Relaxed point defects in Ta2B (I4/m)

Each is one defect in a periodic cell, named by the atoms that it adds and removes. Nearby atoms may have rearranged, and its site needn't be the most stable one. Unless it was free, the lattice is the bulk crystal's, which may come from another functional.

One interstitial O atom (B16OTa32), relaxed in r2SCAN with the lattice free:
49
Lattice="-5.8157 -5.8173 -4.8759 -5.8128 -5.8324 4.8903 -5.8142 5.8187 4.8724" pbc="T T T"
B -5.833 -5.765 -3.466
Ta -7.791 -6.829 -2.454
Ta -6.836 -3.824 -2.445
B -5.84 -5.768 -1.411
B -8.733 -8.733 -0.983
B -8.704 -2.892 -1.016
Ta -10.705 -9.742 -0.005
Ta -9.734 -6.738 0.001
Ta -7.714 -4.895 -0.005
Ta -10.709 -3.921 -0.037
Ta -4.898 -3.925 0
Ta -6.714 -1.881 -0.022
Ta -9.739 -0.913 -0.01
Ta -3.922 -0.928 -0.005
B -8.603 -2.859 0.912
B -2.924 -2.908 0.973
B -11.68 -5.965 1.408
B -5.812 -0.016 1.439
O -10.871 -3.64 1.946
Ta -10.611 -7.832 2.434
Ta -13.629 -6.853 2.432
Ta -7.76 -6.892 2.434
Ta -12.774 -3.823 2.426
Ta -6.83 -3.847 2.43
Ta -4.797 -1.998 2.434
Ta -10.624 -1.791 2.443
Ta -7.795 -1.014 2.43
Ta -9.642 1.043 2.428
Ta -3.837 1.01 2.426
Ta -6.831 1.971 2.435
Ta -9.555 -4.951 2.483
B -11.641 -5.873 3.439
B -5.813 -0.011 3.418
B -8.713 -2.93 3.905
B -8.725 2.896 3.883
Ta -6.763 3.947 4.836
Ta -13.517 -4.911 4.872
Ta -7.707 -4.905 4.886
Ta -10.698 -3.956 4.937
Ta -12.543 -1.91 4.861
Ta -6.741 -1.929 4.864
Ta -9.725 -0.937 4.883
Ta -7.718 0.914 4.874
B -14.534 -2.925 5.851
B -8.719 -2.926 5.861
B -11.629 -0.017 6.296
Ta -10.609 -2.002 7.324
Ta -9.675 0.985 7.31
B -11.626 -0.013 8.314
